Relaxed structures from a DFT study of As on In's site at the I1 stacking fault on (0001) in InN (P63mc)

They can include metastable forms and reference structures, such as a clean host or a free molecule. Learned potentials proposed many of the starting structures, and made any amorphous part.

A guest at one site (AsIn107N108), relaxed in r2SCAN:
216
Lattice="10.6427 -6.1446 0 0 12.2892 0 -1.7738 1.0241 25.7689" pbc="T T T"
In 7.095 -0.003 0
In 7.095 6.142 -0.002
In 1.773 9.214 -0.002
N 8.867 -3.072 2.168
N 3.547 -0.005 2.17
N 7.095 -0.002 2.177
N 1.773 3.07 2.174
N 5.323 3.072 2.17
N 8.869 3.07 2.173
N -0.003 6.143 2.168
N 3.55 6.143 2.169
N 7.095 6.142 2.176
N 1.774 9.215 2.176
N 5.321 9.214 2.173
N 0 12.284 2.169
In -0.005 2.043 2.845
In 3.551 2.043 2.845
In 1.773 5.123 2.844
In 7.095 -4.097 2.856
In 5.319 -1.027 2.857
In 8.87 -1.027 2.859
In 7.095 2.048 2.857
In 5.32 5.118 2.858
In 8.87 5.118 2.857
In -0.002 8.189 2.856
In 3.548 8.189 2.857
In 1.773 11.264 2.859
N 7.097 -4.095 5.039
N 1.772 -1.023 5.043
N 5.315 -1.026 5.039
N 8.871 -1.029 5.043
N -0.007 2.042 5.025
N 3.551 2.042 5.026
N 7.091 2.049 5.039
N 1.772 5.124 5.025
N 5.317 5.116 5.043
N 8.873 5.118 5.039
N -0.003 8.185 5.039
N 3.548 8.185 5.039
In 8.872 -3.077 5.719
In -0.001 0.002 5.718
In 3.546 0.002 5.718
In 7.093 -0.002 5.707
In 1.773 3.07 5.662
In 5.316 3.067 5.718
In 8.868 3.069 5.714
In 0.003 6.139 5.719
In 3.542 6.139 5.718
In 7.095 6.143 5.707
In 1.773 9.213 5.707
In 5.32 9.214 5.714
N 1.773 3.07 7.84
N 8.891 -3.082 7.916
N 0.004 0.02 7.916
N 3.542 0.021 7.916
N 7.094 -0.002 7.886
N 5.299 3.063 7.916
N 8.869 3.07 7.898
N 0.017 6.126 7.916
N 3.53 6.127 7.916
N 7.096 6.143 7.886
N 1.773 9.213 7.886
N 5.321 9.214 7.898
In 5.319 -1.022 8.566
In 8.862 -1.023 8.564
In 7.09 2.045 8.566
In 0.035 2.066 8.558
In 3.511 2.067 8.558
In 1.773 5.076 8.558
In 5.327 5.122 8.563
In 8.87 5.122 8.566
In 0.003 8.186 8.567
In 3.543 8.186 8.566
In 7.099 8.189 8.566
In 1.773 11.255 8.564
N 7.136 -4.087 10.742
N 5.286 -0.996 10.742
N 8.86 -1.024 10.736
N 7.05 2.057 10.742
N 5.326 5.121 10.736
N 8.899 5.148 10.742
N 0.008 8.145 10.742
N 3.535 8.146 10.742
N 1.771 11.254 10.736
N 0.253 2.192 10.831
N 3.29 2.192 10.831
N 1.772 4.822 10.831
In 8.888 -3.046 11.447
In 0.034 0.001 11.448
In 3.509 0 11.448
In 7.08 0.004 11.44
As 1.772 3.069 11.441
In 5.298 3.099 11.447
In 8.867 3.069 11.426
In -0.017 6.108 11.448
In 3.561 6.109 11.447
In 7.106 6.149 11.44
In 1.772 9.198 11.44
In 5.32 9.214 11.426
N 1.773 3.07 13.298
N 8.876 -3.084 13.598
N -0.005 0.01 13.598
N 3.552 0.01 13.597
N 7.102 -0.007 13.603
N 5.313 3.06 13.598
N 8.869 3.07 13.593
N 0.012 6.14 13.598
N 3.535 6.14 13.598
N 7.087 6.138 13.603
N 1.773 9.224 13.603
N 5.321 9.215 13.593
In 3.551 -2.051 14.312
In 7.093 -2.053 14.312
In 1.773 1.008 14.272
In 5.334 1.015 14.318
In 8.87 1.025 14.312
In -0.012 4.101 14.272
In 3.559 4.101 14.271
In 7.097 4.091 14.312
In 1.774 7.181 14.318
In 5.32 7.17 14.312
In 8.856 7.159 14.318
In -0.004 10.238 14.312
N 1.775 1.046 16.42
N 0.021 4.084 16.421
N 3.529 4.084 16.421
N 7.101 -2.052 16.469
N 3.549 -2.045 16.468
N 5.324 1.022 16.471
N 8.874 1.02 16.469
N 7.092 4.092 16.469
N 1.775 7.17 16.471
N 5.318 7.165 16.469
N 8.868 7.166 16.471
N 0.001 10.245 16.469
In 5.322 -3.074 17.177
In 8.877 -3.074 17.166
In 0.005 0.005 17.165
In 3.544 0.005 17.165
In 7.099 -0.003 17.178
In 1.775 3.071 17.187
In 5.315 3.071 17.165
In 8.87 3.071 17.177
In 0.005 6.136 17.165
In 3.545 6.136 17.165
In 7.093 6.141 17.178
In 1.775 9.219 17.178
N 8.874 -3.072 19.327
N 0.005 0.001 19.327
N 3.542 0.001 19.326
N 7.094 -0.002 19.338
N 1.773 3.07 19.338
N 5.315 3.073 19.326
N 8.868 3.07 19.338
N 0 6.136 19.327
N 3.547 6.136 19.327
N 7.095 6.142 19.338
N 1.773 9.214 19.338
N 5.321 9.215 19.338
In 8.871 -5.121 20.035
In 7.097 -2.052 20.038
In 3.547 -2.048 20.037
In 1.774 1.021 20.046
In 5.318 1.024 20.034
In 8.871 1.021 20.038
In -0.001 4.095 20.046
In 3.548 4.095 20.046
In 7.092 4.093 20.037
In 1.774 7.164 20.034
In 5.319 7.165 20.037
In 0 10.241 20.037
N 8.87 -5.122 22.202
N 7.097 -2.051 22.204
N 3.548 -2.048 22.204
N 1.774 1.023 22.21
N 5.321 1.023 22.2
N 8.871 1.022 22.204
N 0.001 4.094 22.21
N 3.548 4.094 22.21
N 7.094 4.094 22.204
N 1.774 7.166 22.202
N 5.32 7.166 22.203
N 0 10.241 22.203
In 8.868 -3.075 22.904
In 3.55 -0.002 22.905
In 7.095 -0.002 22.899
In 1.774 3.07 22.908
In 5.322 3.069 22.905
In 8.869 3.071 22.901
In 0.001 6.144 22.904
In 3.548 6.144 22.904
In 7.095 6.142 22.9
In 1.774 9.216 22.9
In 5.321 9.214 22.901
In -0.001 12.287 22.904
N 8.868 -3.075 25.075
N 3.548 -0.003 25.076
N 7.093 -0.002 25.07
N 1.773 3.069 25.078
N 5.321 3.069 25.076
N 8.868 3.071 25.073
N -0.001 6.143 25.075
N 3.548 6.143 25.074
N 7.093 6.142 25.072
N 1.773 9.215 25.072
N 5.32 9.213 25.073
N -0.001 12.285 25.074
In 7.093 -2.049 25.761
In 1.773 1.019 25.763
In 8.866 1.023 25.761
In -0.001 4.094 25.765
In 3.549 4.095 25.763
In 7.095 4.094 25.765
In 1.775 7.168 25.763
In 8.868 7.164 25.763
In 3.547 10.238 25.765

A guest at one site (AsIn107N108), relaxed in r2SCAN:
216
Lattice="10.6427 -6.1446 0 0 12.2892 0 -1.7738 1.0241 25.7689" pbc="T T T"
In 3.546 0.001 0
In 5.321 3.073 -0.002
In 1.773 9.216 -0.002
N 5.32 -3.072 2.167
N 8.867 -3.071 2.165
N -0.001 0.001 2.166
N 3.546 0.001 2.169
N 7.094 0.002 2.167
N 1.772 3.073 2.166
N 5.321 3.073 2.168
N 8.868 3.073 2.163
N -0.002 6.145 2.164
N 3.547 6.146 2.163
N 7.094 6.146 2.164
N 1.773 9.217 2.168
In 7.094 -4.096 2.856
In 1.772 -1.024 2.857
In 5.32 -1.024 2.855
In 8.868 -1.023 2.856
In -0.002 2.049 2.856
In 3.546 2.05 2.857
In 7.095 2.049 2.858
In 1.773 5.122 2.853
In 5.32 5.123 2.856
In 8.867 5.121 2.853
In -0.003 8.192 2.856
In 3.547 8.192 2.858
N 5.318 -1.023 5.03
N 8.866 -1.022 5.033
N -0.003 2.049 5.032
N 3.546 2.049 5.033
N 7.095 2.049 5.034
N 1.772 5.119 5.028
N 5.32 5.123 5.033
N 8.868 5.121 5.028
N -0.003 8.191 5.033
N 3.546 8.191 5.034
N 7.091 8.193 5.033
N 1.771 11.265 5.033
In 5.318 -3.069 5.716
In 8.866 -3.071 5.712
In 3.546 0 5.713
In 7.09 0 5.716
In 1.772 3.073 5.712
In 5.321 3.074 5.712
In 8.869 3.076 5.716
In 0 6.142 5.716
In 3.544 6.142 5.716
In 7.096 6.145 5.716
In 1.772 9.215 5.712
In -0.003 12.289 5.712
N 5.315 -3.064 7.898
N 8.865 -3.071 7.892
N 0.001 0.002 7.895
N 3.543 0.002 7.895
N 7.084 0 7.898
N 1.772 3.07 7.895
N 5.322 3.074 7.892
N 8.872 3.081 7.898
N 0.004 6.137 7.898
N 3.541 6.137 7.898
N 7.103 6.145 7.897
N 1.772 9.215 7.892
In 7.089 -4.093 8.566
In 5.31 -1.018 8.586
In 8.862 -1.021 8.566
In -0.005 2.05 8.561
In 3.549 2.051 8.561
In 7.098 2.052 8.565
In 1.772 5.11 8.586
In 5.325 5.123 8.566
In 8.876 5.126 8.586
In -0.001 8.187 8.566
In 3.545 8.187 8.565
In 1.772 11.261 8.561
N 7.079 -4.086 10.744
N 8.85 -1.018 10.744
N 7.105 2.058 10.744
N 5.334 5.127 10.744
N -0.001 8.176 10.744
N 3.542 8.176 10.744
N 5.282 -1.004 10.788
N -0.011 2.052 10.754
N 3.553 2.052 10.753
N 1.771 5.079 10.788
N 8.902 5.141 10.788
N 1.771 11.256 10.754
In 8.848 -3.062 11.415
In 0.034 0.021 11.429
In 3.508 0.022 11.428
In 7.083 0.013 11.429
In 1.771 3.029 11.428
In 5.337 3.083 11.415
In 8.883 3.073 11.429
In -0.01 6.13 11.429
In 3.552 6.13 11.429
In 7.102 6.158 11.429
In 1.771 9.196 11.415
In 5.302 9.218 11.429
N 8.856 -3.065 13.594
N 5.281 -3.042 13.612
N 7.049 0.02 13.612
N 5.332 3.08 13.594
N 8.906 3.102 13.612
N 0.005 6.097 13.612
N 3.54 6.098 13.612
N 7.138 6.164 13.612
N 1.772 9.204 13.594
N 0.252 0.147 13.714
N 3.293 0.147 13.713
N 1.773 2.781 13.713
In 8.889 -5.081 14.323
In 7.075 -2.036 14.306
As 1.773 1.025 14.32
In 8.868 1.025 14.301
In 5.3 1.064 14.323
In -0.025 4.06 14.324
In 3.57 4.06 14.323
In 7.113 4.109 14.306
In 1.773 7.147 14.306
In 5.32 7.17 14.301
In 0.043 10.241 14.323
In 3.502 10.24 14.324
N 1.773 1.026 16.177
N 8.876 -5.112 16.468
N 3.538 -2.043 16.468
N 7.092 -2.045 16.466
N 5.314 1.033 16.468
N 8.869 1.026 16.462
N -0.002 4.089 16.468
N 3.55 4.089 16.468
N 7.098 4.1 16.466
N 1.774 7.167 16.466
N 5.321 7.171 16.462
N 0.009 10.246 16.468
In 3.558 -0.004 17.136
In 1.774 3.086 17.136
In -0.011 12.284 17.135
In 5.322 -3.073 17.172
In 8.857 -3.064 17.187
In 7.097 0.002 17.172
In 5.333 3.081 17.186
In 8.867 3.071 17.172
In -0.002 6.148 17.172
In 3.549 6.149 17.172
In 7.092 6.146 17.172
In 1.773 9.205 17.186
N 5.316 -3.069 19.33
N 8.865 -3.07 19.337
N 0.017 0.012 19.285
N 3.526 0.012 19.285
N 7.089 0.003 19.33
N 1.772 3.051 19.284
N 5.322 3.074 19.337
N 8.87 3.076 19.33
N -0.002 6.141 19.33
N 3.545 6.141 19.33
N 7.097 6.147 19.33
N 1.772 9.215 19.337
In 8.874 -5.121 20.029
In 3.544 -2.041 20.028
In 7.09 -2.045 20.042
In 1.772 1.025 20.05
In 5.313 1.024 20.028
In 8.867 1.025 20.038
In 0.003 4.092 20.028
In 3.541 4.092 20.028
In 7.097 4.1 20.042
In 1.772 7.165 20.042
In 5.32 7.17 20.038
In 0.001 10.248 20.028
N 8.874 -5.122 22.189
N 3.547 -2.041 22.189
N 7.095 -2.047 22.201
N 1.773 1.025 22.201
N 5.315 1.023 22.189
N 8.868 1.025 22.199
N 0.005 4.094 22.189
N 3.542 4.095 22.189
N 7.094 4.098 22.201
N 1.773 7.17 22.201
N 5.321 7.17 22.199
N -0.001 10.249 22.189
In 5.318 -3.07 22.9
In 8.87 -3.073 22.896
In -0.002 0.001 22.908
In 3.547 0.001 22.909
In 7.092 0.003 22.9
In 1.773 3.075 22.908
In 5.318 3.072 22.896
In 8.87 3.075 22.9
In -0.001 6.143 22.9
In 3.547 6.143 22.9
In 7.096 6.147 22.9
In 1.773 9.221 22.896
N 5.318 -3.071 25.065
N 8.867 -3.072 25.063
N -0.002 0 25.071
N 3.545 0.001 25.071
N 7.092 0.001 25.065
N 1.772 3.072 25.071
N 5.318 3.072 25.063
N 8.869 3.073 25.065
N -0.002 6.144 25.066
N 3.546 6.143 25.065
N 7.094 6.146 25.066
N 1.772 9.218 25.063
In 8.867 -5.119 25.765
In 7.093 -2.047 25.761
In 5.32 1.026 25.766
In 8.867 1.025 25.762
In -0.003 4.097 25.765
In 7.093 4.097 25.761
In 1.772 7.169 25.761
In 5.319 7.17 25.762
In 3.545 10.24 25.766

A guest at one site (AsIn107N108), relaxed in r2SCAN:
216
Lattice="10.6427 -6.1446 0 0 12.2892 0 -1.7738 1.0241 25.7689" pbc="T T T"
N 5.324 -3.066 2.176
N 8.873 -3.076 2.176
N 0.003 0.003 2.181
N 3.548 -0.005 2.163
N 7.092 0.003 2.181
N 1.769 3.076 2.163
N 5.326 3.076 2.163
N 8.866 3.069 2.176
N 0.006 6.145 2.176
N 3.548 6.142 2.181
N 7.09 6.145 2.176
N 1.772 9.223 2.176
In 8.871 -1.025 2.843
In 3.548 2.049 2.802
In 8.867 5.12 2.843
In 3.548 8.196 2.843
In 7.095 -4.096 2.851
In 1.778 -1.021 2.855
In 5.317 -1.021 2.855
In 0.005 2.051 2.856
In 7.091 2.051 2.856
In 1.774 5.116 2.856
In 5.321 5.116 2.856
In 0 8.193 2.851
N 8.87 -1.028 5.023
N 3.546 2.046 4.981
N 8.865 5.117 5.023
N -0.001 8.191 5.036
N 3.546 8.194 5.023
N 7.094 8.191 5.036
N 1.79 -1.01 5.053
N 5.303 -1.01 5.053
N 0.021 2.054 5.054
N 7.072 2.054 5.054
N 1.778 5.095 5.054
N 5.315 5.096 5.054
In 5.317 -3.069 5.704
In 8.873 -3.073 5.704
In 3.546 0.039 5.696
In 7.102 -0.007 5.696
In 1.808 3.05 5.696
In 5.285 3.05 5.696
In 8.863 3.071 5.704
In 0.001 6.138 5.704
In 7.092 6.138 5.704
In 3.547 6.153 5.696
In 1.776 9.22 5.704
In -0.009 12.283 5.697
N 8.914 -3.089 7.881
N 5.311 -3.028 7.881
N 7.108 -0.009 7.868
N 8.824 3.055 7.881
N 0.035 6.11 7.881
N 7.059 6.111 7.881
N 3.548 6.157 7.868
N 1.783 9.261 7.881
N -0.013 12.28 7.868
N 3.547 0.293 7.972
N 2.029 2.923 7.972
N 5.066 2.923 7.972
In 1.751 -0.99 8.583
In 5.344 -0.99 8.583
In 8.886 -1.037 8.577
In 0.019 2.008 8.583
As 3.547 2.046 8.581
In 7.074 2.008 8.583
In 1.817 5.12 8.583
In 5.278 5.12 8.583
In 8.851 5.108 8.577
In -0.001 8.19 8.56
In 3.547 8.211 8.576
In 7.095 8.19 8.56
N 3.546 2.047 10.436
N 1.769 -1.016 10.728
N 5.322 -1.015 10.728
N 8.871 -1.028 10.735
N 0.006 2.039 10.728
N 7.085 2.039 10.728
N 1.782 5.115 10.728
N 5.309 5.115 10.728
N 8.862 5.116 10.735
N -0.002 8.191 10.721
N 3.546 8.196 10.735
N 7.093 8.191 10.721
In 5.323 -3.075 11.438
In 8.865 -3.077 11.438
In 3.546 -0.017 11.398
In 1.759 3.078 11.398
In 5.332 3.078 11.398
In 8.87 3.068 11.438
In 0 6.147 11.438
In 7.092 6.147 11.438
In 1.768 9.214 11.438
In 7.105 -0.008 11.454
In 3.546 6.156 11.454
In -0.013 12.281 11.454
N 5.323 -3.061 13.6
N 8.875 -3.076 13.6
N 3.548 0.029 13.55
N 7.099 0 13.61
N 1.797 3.061 13.551
N 5.299 3.061 13.551
N 8.863 3.069 13.6
N 0.009 6.144 13.6
N 7.087 6.144 13.601
N 3.548 6.152 13.61
N 1.772 9.228 13.6
N -0.004 12.289 13.61
In 3.548 -2.031 14.298
In 7.103 -2.049 14.318
In 1.772 1.025 14.306
In 5.324 1.025 14.306
In 8.876 1.022 14.318
In 0.013 4.092 14.298
In 3.548 4.102 14.306
In 7.083 4.092 14.297
In 1.775 7.179 14.318
In 5.321 7.179 14.318
In 8.863 7.167 14.318
In -0.007 10.24 14.318
N 8.869 -5.117 16.478
N 3.549 -2.034 16.46
N 7.1 -2.044 16.477
N 1.777 1.03 16.465
N 5.321 1.031 16.465
N 8.873 1.028 16.477
N 0.009 4.097 16.46
N 3.549 4.1 16.465
N 7.089 4.097 16.46
N 1.776 7.177 16.478
N 5.322 7.177 16.478
N -0.001 10.246 16.477
In 5.321 -3.063 17.175
In 8.875 -3.067 17.175
In 0.002 0.006 17.176
In 3.549 0.008 17.179
In 7.096 0.006 17.175
In 1.778 3.076 17.179
In 5.32 3.076 17.179
In 8.866 3.077 17.175
In 0.004 6.146 17.175
In 3.549 6.149 17.176
In 7.094 6.146 17.175
In 1.777 9.227 17.175
N 5.32 -3.066 19.342
N 8.871 -3.066 19.342
N 0.002 0.006 19.342
N 3.548 0.006 19.343
N 7.095 0.006 19.341
N 1.775 3.077 19.343
N 5.321 3.077 19.343
N 8.868 3.078 19.342
N 0.001 6.148 19.342
N 3.548 6.148 19.342
N 7.095 6.148 19.341
N 1.776 9.224 19.341
In 8.869 -5.116 20.037
In 3.548 -2.043 20.043
In 7.096 -2.042 20.038
In 1.774 1.029 20.043
In 5.323 1.029 20.042
In 8.869 1.029 20.038
In 0.001 4.102 20.042
In 3.548 4.102 20.042
In 7.096 4.102 20.043
In 1.775 7.175 20.037
In 5.323 7.174 20.038
In 0.001 10.246 20.038
N 8.869 -5.116 22.209
N 3.548 -2.044 22.213
N 7.096 -2.042 22.21
N 1.775 1.029 22.213
N 5.324 1.028 22.212
N 8.869 1.029 22.21
N 0.001 4.101 22.213
N 3.549 4.102 22.213
N 7.097 4.102 22.213
N 1.775 7.175 22.208
N 5.324 7.174 22.21
N 0.001 10.245 22.21
In 5.323 -3.068 22.902
In 8.868 -3.069 22.899
In -0.001 0.004 22.899
In 3.55 0.004 22.901
In 7.097 0.004 22.905
In 1.775 3.077 22.902
In 5.324 3.076 22.901
In 8.87 3.077 22.902
In 7.096 6.15 22.905
In 0.001 6.151 22.899
In 3.548 6.152 22.899
In 1.774 9.222 22.904
N 5.321 -3.07 25.079
N 8.867 -3.072 25.075
N -0.003 0.002 25.075
N 3.55 0.002 25.076
N 7.095 0.002 25.083
N 1.774 3.075 25.08
N 5.323 3.073 25.076
N 8.869 3.075 25.079
N 0.001 6.15 25.075
N 3.547 6.15 25.075
N 7.095 6.147 25.083
N 1.773 9.219 25.083
In 3.549 -2.044 25.762
In 7.096 -2.048 25.763
In -1.773 1.027 25.764
In 1.773 1.022 25.751
In 5.321 1.027 25.765
In -0.004 4.101 25.751
In 3.551 4.102 25.751
In 7.095 4.097 25.763
In -1.772 7.172 25.763
In 1.774 7.17 25.765
In 5.319 7.172 25.763
In -0.001 10.245 25.762

A guest at one site (AsIn107N108), relaxed in r2SCAN:
216
Lattice="10.6427 -6.1446 0 0 12.2892 0 -1.7738 1.0241 25.7689" pbc="T T T"
In 3.55 -0.003 0.002
In 1.775 3.071 0.001
In 5.324 3.071 0.002
N 5.324 -3.072 2.158
N 8.872 -3.074 2.159
N 0.003 -0.001 2.156
N 3.55 -0.001 2.164
N 7.096 0 2.155
N 1.777 3.071 2.164
N 5.324 3.071 2.164
N 8.87 3.07 2.158
N 0.004 6.143 2.159
N 3.55 6.143 2.156
N 7.096 6.143 2.157
N 1.776 9.217 2.157
In 7.097 -4.098 2.855
In 5.325 -1.026 2.859
In 8.87 -1.025 2.853
In 0.002 2.046 2.858
In 3.55 2.047 2.862
In 7.098 2.045 2.859
In 1.777 5.12 2.858
In 5.324 5.121 2.858
In 8.871 5.119 2.854
In 0.002 8.192 2.855
In 3.55 8.192 2.854
In 1.775 11.263 2.858
N 5.324 -1.026 5.029
N 8.868 -1.024 5.024
N 0.001 2.047 5.028
N 3.548 2.047 5.031
N 7.097 2.046 5.029
N 1.775 5.12 5.028
N 5.323 5.12 5.028
N 8.869 5.119 5.025
N 0.001 8.193 5.026
N 3.548 8.192 5.025
N 7.095 8.191 5.026
N 1.774 11.262 5.028
In 8.868 -3.072 5.714
In 3.549 -0.003 5.716
In 7.096 -0.001 5.721
In 1.774 3.071 5.719
In 5.324 3.072 5.716
In 8.871 3.072 5.719
In -0.001 6.144 5.714
In 3.55 6.145 5.716
In 7.098 6.144 5.72
In 1.775 9.214 5.72
In 5.322 9.215 5.719
In 0 12.286 5.716
N 5.322 -3.073 7.896
N 8.868 -3.071 7.889
N 3.548 -0.003 7.891
N 7.095 0 7.898
N 1.775 3.072 7.896
N 5.324 3.073 7.891
N 8.87 3.072 7.896
N -0.001 6.145 7.889
N 3.551 6.145 7.89
N 7.098 6.145 7.897
N 1.775 9.214 7.897
N 0.001 12.286 7.89
In 7.097 -4.095 8.579
In 1.774 -1.025 8.576
In 5.32 -1.025 8.58
In 8.871 -1.025 8.576
In -0.004 2.045 8.568
In 3.552 2.045 8.569
In 7.095 2.05 8.58
In 1.774 5.125 8.568
In 5.322 5.12 8.576
In 8.872 5.12 8.58
In 0 8.19 8.58
In 3.55 8.19 8.58
N -0.006 2.044 10.748
N 3.553 2.044 10.748
N 1.774 5.126 10.748
N 7.1 -4.093 10.761
N 1.774 -1.025 10.756
N 5.315 -1.024 10.761
N 8.87 -1.026 10.756
N 7.091 2.052 10.761
N 5.321 5.119 10.756
N 8.876 5.12 10.761
N -0.002 8.185 10.761
N 3.55 8.185 10.761
In 5.322 -3.073 11.44
In 8.874 -3.07 11.442
In 0.005 0.001 11.442
In 3.543 0.001 11.442
In 7.094 0 11.43
In 1.774 3.071 11.39
In 5.317 3.075 11.442
In 8.869 3.071 11.44
In 0 6.138 11.442
In 3.548 6.138 11.442
In 7.097 6.144 11.43
In 1.774 9.214 11.431
N 5.323 -3.073 13.631
N 8.893 -3.067 13.647
N 0.018 0.015 13.647
N 3.532 0.015 13.647
N 7.1 -0.002 13.617
N 1.775 3.071 13.575
N 5.301 3.078 13.647
N 8.871 3.071 13.631
N 0.007 6.121 13.648
N 3.544 6.121 13.647
N 7.094 6.142 13.617
N 1.775 9.219 13.617
In 3.546 -2.044 14.304
In 7.103 -2.049 14.304
In 5.332 1.019 14.298
In 8.874 1.018 14.304
In 1.776 1.064 14.296
In 0.037 4.075 14.297
In 3.514 4.075 14.296
In 7.091 4.096 14.304
In 1.776 7.178 14.298
In 5.321 7.163 14.304
In 8.862 7.163 14.298
In 0.005 10.245 14.304
N 7.144 -2.064 16.481
N 3.542 -2.002 16.481
N 5.337 1.017 16.469
N 8.908 0.992 16.481
N 7.054 4.081 16.481
N 5.289 7.137 16.481
N 1.778 7.182 16.469
N 8.86 7.161 16.469
N 0.013 10.287 16.481
N 1.777 1.318 16.572
N 0.259 3.948 16.572
N 3.296 3.948 16.572
In 5.325 -3.073 17.16
In 8.893 -3.11 17.182
In -0.018 0.036 17.182
In 3.573 0.036 17.182
In 7.116 -0.011 17.174
In 5.304 3.035 17.182
As 1.777 3.071 17.181
In 8.872 3.072 17.16
In 0.046 6.145 17.182
In 3.509 6.144 17.182
In 7.081 6.134 17.174
In 1.777 9.236 17.174
N 1.776 3.071 19.036
N 5.324 -3.074 19.321
N 8.879 -3.08 19.328
N 0.001 0.007 19.328
N 3.551 0.008 19.328
N 7.1 -0.004 19.333
N 5.316 3.064 19.328
N 8.871 3.07 19.321
N 0.011 6.138 19.328
N 3.541 6.139 19.328
N 7.094 6.141 19.333
N 1.776 9.218 19.333
In 3.552 -2.052 20.034
In 7.095 -2.051 20.034
In 1.776 1.009 19.997
In 5.334 1.016 20.047
In 8.871 1.025 20.034
In -0.009 4.101 19.998
In 3.562 4.101 19.997
In 7.1 4.093 20.034
In 1.776 7.178 20.047
In 5.324 7.17 20.034
In 8.861 7.161 20.047
In 0 10.237 20.034
N 1.777 1.045 22.146
N 0.023 4.083 22.146
N 3.532 4.084 22.146
N 8.871 -5.123 22.198
N 7.103 -2.052 22.192
N 3.551 -2.045 22.192
N 5.327 1.022 22.198
N 8.877 1.02 22.192
N 7.095 4.092 22.192
N 1.777 7.169 22.198
N 5.321 7.165 22.192
N 0.004 10.244 22.192
In 5.325 -3.074 22.9
In 8.879 -3.073 22.891
In 0.008 0.004 22.89
In 3.546 0.004 22.89
In 7.102 -0.004 22.902
In 1.777 3.071 22.912
In 5.318 3.072 22.89
In 8.872 3.07 22.9
In 0.006 6.136 22.89
In 3.548 6.136 22.89
In 7.095 6.141 22.902
In 1.777 9.219 22.902
N 5.323 -3.074 25.061
N 8.876 -3.072 25.051
N 0.007 0.001 25.051
N 3.544 0.001 25.051
N 7.097 -0.002 25.062
N 1.776 3.07 25.063
N 5.318 3.073 25.051
N 8.871 3.07 25.061
N 0.002 6.136 25.051
N 3.549 6.136 25.051
N 7.098 6.143 25.062
N 1.776 9.214 25.062
In 7.099 -2.051 25.761
In 3.55 -2.048 25.761
In -1.769 1.023 25.758
In 5.321 1.024 25.757
In 7.095 4.093 25.761
In -1.77 7.166 25.761
In 1.776 7.164 25.758
In 5.322 7.166 25.761
In 0.002 10.241 25.761
